Relaxed structures: Fm-3m TiN(100) on Pm-3n Nb3Sn(110)

9 cells of TiN(100) on 2 of Nb3Sn(110), with [02-1] along [1-11]; the film is strained by +2.1% and −3.8% in the plane and +0.4% along its normal. The learned potential PET-MAD placed the film on the substrate, for up to three pairs of terminations. DFT then relaxed up to 6 Å on each side of the interface, with the rest of the substrate held and the rest of the film rigid, and the same atoms of each slab alone.

The interface (54 N, 48 Nb, 16 Sn and 54 Ti atoms), relaxed in r2SCAN+rVV10:
172
Lattice="5.2912 7.4828 0 -5.2912 7.4828 0 0 0 40.32" pbc="T T F"
Sn -2.65 3.77 6.939
Sn 2.641 3.77 6.939
Sn 0 7.459 6.933
Sn 0 14.942 6.933
Nb -0.006 4.586 7.847
Nb -2.646 6.643 7.848
Nb 2.645 6.643 7.848
Nb -0.006 12.069 7.847
Nb -1.321 1.873 8.787
Nb 1.32 1.871 8.79
Nb -1.321 9.356 8.787
Nb 1.32 9.354 8.79
Nb -2.648 4.749 9.688
Nb 2.643 4.749 9.688
Nb -0.004 6.478 9.684
Nb -0.004 13.961 9.684
Sn -0.003 3.731 10.66
Sn -2.645 7.495 10.659
Sn 2.646 7.495 10.659
Sn -0.003 11.214 10.66
Nb -0.001 0.929 11.539
Nb -0.001 8.412 11.539
Nb -2.649 10.299 11.539
Nb 2.642 10.299 11.539
Nb -3.968 5.612 12.499
Nb -1.323 5.612 12.499
Nb 1.323 5.612 12.499
Nb 3.968 5.612 12.499
Nb 0 2.806 13.434
Nb -2.646 8.418 13.434
Nb 2.646 8.418 13.434
Nb 0 10.289 13.434
Sn 0 0 14.369
Sn -2.646 3.741 14.369
Sn 2.646 3.741 14.369
Sn 0 7.483 14.369
Nb 0 4.677 15.305
Nb -2.646 6.547 15.305
Nb 2.646 6.548 15.305
Nb 0 12.16 15.305
Nb -1.324 1.871 16.173
Nb -3.962 9.304 16.206
Nb -1.324 9.352 16.232
Nb 1.316 9.402 16.206
Nb 2.659 4.64 17.146
Nb -0.014 6.58 17.146
Nb -2.666 4.62 17.222
Nb 0.018 14.081 17.225
Sn -0.058 3.647 17.996
Sn 2.701 7.578 17.994
Sn -2.655 7.403 18.074
Sn 0.009 11.298 18.076
Nb -0.046 8.448 19.036
Nb -2.601 10.252 19.035
Nb -0.008 0.896 19.203
Nb 2.651 10.323 19.207
Nb 1.325 5.61 19.529
Nb 1.309 13.102 20.092
Nb 3.708 5.336 20.464
Nb -1.071 5.869 20.46
Nb 0.591 3.223 20.747
Nb 2.051 7.989 20.75
Nb -2.645 8.331 20.745
Nb -0.003 10.362 20.746
Ti 1.318 5.601 22.587
N -0.76 6.002 22.65
N 3.395 5.196 22.653
Ti -0.425 8.084 22.712
N 3.962 9.34 22.734
Ti -2.229 10.598 22.714
N 1.001 3.509 22.784
Ti -1.114 3.935 22.85
N 1.634 7.689 22.785
N -2.509 8.499 22.818
N -0.147 10.182 22.819
N 2.177 11.847 22.77
N 0.459 14.314 22.765
Ti 0.678 1.379 22.878
Ti -2.817 6.383 22.87
Ti 3.749 7.261 22.852
Ti 1.956 9.818 22.884
Ti 0.161 12.297 22.873
N 1.317 5.598 24.817
N 0.733 1.444 24.907
Ti 1.028 3.531 24.851
N -1.034 3.942 24.894
Ti 3.348 5.176 24.864
Ti -0.713 6.021 24.863
N -2.79 6.431 24.911
N 3.669 7.254 24.895
Ti 1.607 7.666 24.853
N -0.441 8.086 24.853
Ti -2.49 8.518 24.875
Ti 3.964 9.34 24.945
N 1.902 9.752 24.909
Ti -0.166 10.162 24.876
N -2.216 10.593 24.853
Ti 2.187 11.838 24.94
N 0.134 12.249 24.912
Ti 0.449 14.325 24.938
Ti 0.726 1.445 26.988
N 1.025 3.526 27.013
Ti -1.03 3.937 26.988
N 3.372 5.183 27.005
Ti 1.317 5.598 27.013
N -0.738 6.014 27.005
Ti -2.789 6.433 27.002
Ti 3.665 7.259 26.988
N 1.609 7.67 27.013
Ti -0.442 8.089 27.005
N -2.5 8.512 27.02
N 3.963 9.339 27.044
Ti 1.909 9.75 26.989
N -0.157 10.167 27.02
Ti -2.215 10.59 27.005
N 2.201 11.835 27.044
Ti 0.133 12.246 27.002
N 0.434 14.326 27.043
N 0.731 1.44 29.118
Ti 1.023 3.52 29.147
N -1.033 3.935 29.118
Ti 3.375 5.183 29.147
N 1.319 5.598 29.118
Ti -0.741 6.014 29.147
N -2.797 6.429 29.118
N 3.67 7.26 29.118
Ti 1.611 7.677 29.147
N -0.445 8.092 29.118
Ti -2.505 8.508 29.147
Ti 3.962 9.34 29.147
N 1.907 9.755 29.118
Ti -0.153 10.171 29.147
N -2.209 10.586 29.118
Ti 2.199 11.834 29.147
N 0.143 12.249 29.118
Ti 0.435 14.328 29.147
Ti 0.728 1.439 31.233
Ti -1.035 3.933 31.233
Ti 1.316 5.596 31.233
Ti -2.799 6.427 31.233
Ti 3.668 7.259 31.233
Ti -0.448 8.09 31.233
Ti 1.904 9.753 31.233
Ti -2.211 10.585 31.233
Ti 0.14 12.247 31.233
N 1.024 3.518 31.253
N 3.375 5.18 31.253
N -0.74 6.012 31.253
N 1.612 7.675 31.253
N -2.504 8.506 31.253
N 3.963 9.338 31.253
N -0.152 10.169 31.253
N 2.2 11.832 31.253
N 0.436 14.326 31.253
Ti 1.024 3.517 33.24
Ti 3.376 5.18 33.24
Ti -0.74 6.011 33.24
Ti 1.612 7.674 33.24
Ti -2.503 8.505 33.24
Ti 3.964 9.337 33.24
Ti -0.152 10.168 33.24
Ti 2.2 11.831 33.24
Ti 0.436 14.325 33.24
N 0.731 1.44 33.43
N -1.033 3.934 33.43
N 1.319 5.597 33.43
N -2.796 6.429 33.43
N 3.671 7.26 33.43
N -0.445 8.091 33.43
N 1.907 9.754 33.43
N -2.208 10.586 33.43
N 0.143 12.249 33.43

The strained slab of Fm-3m TiN(100) alone (54 N and 54 Ti atoms), relaxed in r2SCAN+rVV10:
108
Lattice="5.2912 7.4828 0 -5.2912 7.4828 0 0 0 24" pbc="T T F"
N 1.023 3.514 6.649
N 3.374 5.177 6.649
N -0.741 6.009 6.649
N 1.611 7.672 6.649
N -2.505 8.503 6.649
N 3.962 9.334 6.649
N -0.153 10.166 6.649
N 2.199 11.829 6.649
N 0.435 14.323 6.649
Ti 0.729 1.436 6.828
Ti -1.035 3.93 6.828
Ti 1.316 5.593 6.828
Ti -2.799 6.424 6.829
Ti 3.668 7.256 6.828
Ti -0.447 8.087 6.828
Ti 1.904 9.75 6.828
Ti -2.211 10.581 6.829
Ti 0.14 12.245 6.828
N 0.729 1.436 8.808
N -1.035 3.93 8.808
N 1.317 5.593 8.808
N -2.799 6.425 8.808
N 3.668 7.256 8.808
N -0.447 8.087 8.808
N 1.905 9.75 8.808
N -2.211 10.582 8.808
N 0.141 12.244 8.808
Ti 1.023 3.514 8.856
Ti 3.375 5.178 8.856
Ti -0.741 6.009 8.856
Ti 1.611 7.672 8.856
Ti -2.504 8.503 8.856
Ti 3.962 9.335 8.856
Ti -0.153 10.166 8.856
Ti 2.199 11.829 8.856
Ti 0.435 14.323 8.856
Ti 0.73 1.436 10.906
Ti -1.034 3.931 10.906
Ti 1.317 5.593 10.906
Ti -2.798 6.425 10.906
Ti 3.669 7.256 10.906
Ti -0.446 8.088 10.906
Ti 1.905 9.751 10.906
Ti -2.21 10.582 10.906
Ti 0.141 12.245 10.906
N 1.023 3.515 10.971
N 3.375 5.178 10.971
N -0.74 6.009 10.971
N 1.611 7.672 10.971
N -2.504 8.503 10.971
N 3.963 9.335 10.971
N -0.153 10.166 10.971
N 2.199 11.829 10.971
N 0.436 14.323 10.971
N 0.731 1.436 13.047
N -1.033 3.93 13.047
N 1.318 5.593 13.047
N -2.797 6.425 13.047
N 3.67 7.256 13.047
N -0.445 8.088 13.047
N 1.906 9.751 13.047
N -2.209 10.582 13.047
N 0.143 12.245 13.047
Ti 1.023 3.515 13.076
Ti 3.374 5.178 13.076
Ti -0.741 6.01 13.076
Ti 1.611 7.673 13.076
Ti -2.505 8.504 13.076
Ti 3.962 9.335 13.076
Ti -0.153 10.167 13.076
Ti 2.199 11.83 13.076
Ti 0.435 14.324 13.076
Ti 0.728 1.435 15.163
N 1.024 3.513 15.182
Ti -1.036 3.929 15.163
N 3.375 5.176 15.182
Ti 1.316 5.592 15.163
N -0.74 6.008 15.182
Ti -2.799 6.423 15.163
Ti 3.668 7.255 15.163
N 1.611 7.67 15.182
Ti -0.448 8.086 15.163
N -2.504 8.502 15.182
N 3.963 9.333 15.182
Ti 1.904 9.749 15.163
N -0.152 10.165 15.182
Ti -2.212 10.58 15.163
N 2.199 11.828 15.182
Ti 0.14 12.243 15.163
N 0.436 14.322 15.182
Ti 1.024 3.513 17.169
Ti 3.376 5.176 17.169
Ti -0.74 6.007 17.169
Ti 1.612 7.67 17.169
Ti -2.504 8.501 17.169
Ti 3.963 9.333 17.169
Ti -0.152 10.164 17.169
Ti 2.2 11.827 17.169
Ti 0.436 14.321 17.169
N 0.731 1.436 17.359
N -1.033 3.93 17.359
N 1.319 5.593 17.359
N -2.796 6.424 17.359
N 3.671 7.256 17.359
N -0.445 8.087 17.359
N 1.907 9.75 17.359
N -2.209 10.582 17.359
N 0.143 12.244 17.359

The interface (54 N, 48 Nb, 16 Sn and 54 Ti atoms), relaxed in r2SCAN+rVV10:
172
Lattice="5.2912 7.4828 0 -5.2912 7.4828 0 0 0 40.32" pbc="T T F"
Sn 0 7.468 6.718
Sn 0 14.951 6.718
Nb -2.646 6.739 7.706
Nb 2.645 6.739 7.706
Nb 0.004 4.641 7.762
Nb 0.004 12.124 7.762
Nb -3.974 9.336 8.646
Nb -1.318 9.339 8.644
Nb 1.317 9.336 8.646
Nb 3.973 9.339 8.644
Nb -2.648 4.736 9.34
Nb 2.644 4.736 9.34
Nb -0.002 6.48 9.474
Nb -0.002 13.963 9.474
Sn -0.001 3.742 10.496
Sn -2.646 7.477 10.493
Sn 2.645 7.477 10.493
Sn -0.001 11.225 10.496
Nb 0 0.944 11.335
Nb 0 8.427 11.335
Nb -2.648 10.315 11.316
Nb 2.643 10.315 11.316
Nb -3.968 5.612 12.303
Nb -1.323 5.612 12.303
Nb 1.323 5.612 12.303
Nb 3.968 5.612 12.303
Nb 0 2.806 13.239
Nb -2.646 8.418 13.239
Nb 2.646 8.418 13.239
Nb 0 10.289 13.239
Sn 0 0 14.174
Sn -2.646 3.741 14.174
Sn 2.646 3.741 14.174
Sn 0 7.483 14.174
Nb 0 4.677 15.11
Nb -2.646 6.547 15.11
Nb 2.646 6.548 15.11
Nb 0 12.16 15.11
Nb 3.962 9.316 16.02
Nb 1.298 9.371 16.029
Nb -3.947 9.335 16.05
Nb -1.31 9.355 16.065
Nb -2.698 4.668 16.934
Nb 2.632 4.661 16.954
Nb -0.049 6.574 17.017
Nb 0.039 14.141 16.982
Sn -0.1 3.732 17.777
Sn 2.707 7.419 17.902
Sn -0.028 11.403 17.979
Sn -2.655 7.422 18.077
Nb 2.51 10.086 18.615
Nb -0.032 8.565 18.726
Nb 0.039 1.086 18.802
Nb -2.563 10.341 18.763
Nb 1.278 5.596 19.473
Sn -2.973 4.44 20.639
Nb 3.609 5.465 20.61
Nb -0.907 6.352 20.732
Sn 0.84 3.247 20.767
Nb -4.59 6.771 20.848
Nb -0.068 10.332 20.79
Nb 1.661 7.868 20.886
Nb -2.494 8.542 20.893
Nb 3.791 9.269 20.928
N 3.427 5.256 22.848
Ti 1.348 5.624 22.932
N -0.691 6.095 22.918
Ti -1.004 4.013 23.022
N -4.786 6.909 22.993
Ti 3.724 7.3 23.007
N 1.646 7.744 23.012
Ti -0.395 8.184 23.029
N -2.462 8.591 23.013
N -0.094 10.248 22.975
Ti -2.165 10.692 22.989
Ti 0.239 12.302 22.982
Ti 0.761 1.52 23.056
N -1.278 1.913 23.075
N 1.081 3.6 23.104
Ti -2.73 6.433 23.068
Ti 1.976 9.885 23.052
N -3.026 4.42 23.181
N 0.785 1.503 25.119
Ti -1.281 1.91 25.116
N -0.976 3.999 25.12
Ti 3.422 5.255 25.081
N 1.374 5.666 25.068
Ti -0.667 6.082 25.08
N -2.738 6.501 25.133
Ti -4.801 6.907 25.08
N 3.724 7.321 25.105
Ti 1.659 7.741 25.11
N -0.396 8.161 25.103
Ti -2.45 8.588 25.106
N 1.958 9.818 25.128
Ti -0.103 10.241 25.079
N -2.154 10.661 25.084
N 0.19 12.316 25.104
Ti 1.077 3.591 25.179
Ti -3.035 4.414 25.211
Ti 0.785 1.507 27.242
Ti -0.969 4.006 27.249
N 3.426 5.248 27.232
Ti 1.373 5.656 27.229
N -0.685 6.082 27.242
Ti -2.744 6.489 27.24
N -4.802 6.91 27.243
Ti 3.716 7.312 27.234
N 1.666 7.74 27.248
Ti -0.391 8.155 27.227
N -2.447 8.577 27.249
Ti 1.963 9.825 27.248
N -0.099 10.237 27.241
Ti -2.155 10.664 27.233
Ti 0.188 12.318 27.244
N -1.274 1.918 27.257
N 1.083 3.582 27.27
N -3.038 4.415 27.287
N 0.785 1.506 29.352
Ti -1.274 1.922 29.381
Ti 1.077 3.585 29.381
N -0.978 4 29.352
Ti -3.038 4.417 29.381
Ti 3.429 5.248 29.381
N 1.373 5.663 29.352
Ti -0.686 6.08 29.381
N -2.742 6.495 29.352
Ti -4.802 6.911 29.381
N 3.725 7.326 29.352
Ti 1.665 7.742 29.381
N -0.391 8.158 29.352
Ti -2.45 8.574 29.381
N 1.961 9.82 29.352
Ti -0.098 10.237 29.381
N -2.154 10.652 29.352
N 0.197 12.315 29.352
Ti 0.783 1.505 31.467
N -1.273 1.92 31.487
N 1.078 3.583 31.487
Ti -0.981 3.999 31.467
N -3.037 4.415 31.487
N 3.43 5.246 31.487
Ti 1.371 5.662 31.467
N -0.685 6.077 31.487
Ti -2.745 6.493 31.467
N -4.801 6.909 31.487
Ti 3.722 7.325 31.467
N 1.666 7.74 31.487
Ti -0.393 8.156 31.467
N -2.449 8.572 31.487
Ti 1.959 9.819 31.467
N -0.098 10.235 31.487
Ti -2.157 10.65 31.467
Ti 0.195 12.313 31.467
Ti -1.273 1.92 33.474
Ti 1.079 3.583 33.474
Ti -3.037 4.414 33.474
Ti 3.43 5.245 33.474
Ti -0.685 6.077 33.474
Ti -4.8 6.908 33.474
Ti 1.667 7.74 33.474
Ti -2.449 8.571 33.474
Ti -0.097 10.234 33.474
N 0.786 1.506 33.663
N -0.978 4 33.663
N 1.374 5.663 33.663
N -2.742 6.494 33.663
N 3.725 7.326 33.663
N -0.39 8.157 33.663
N 1.962 9.82 33.663
N -2.154 10.651 33.663
N 0.198 12.314 33.663
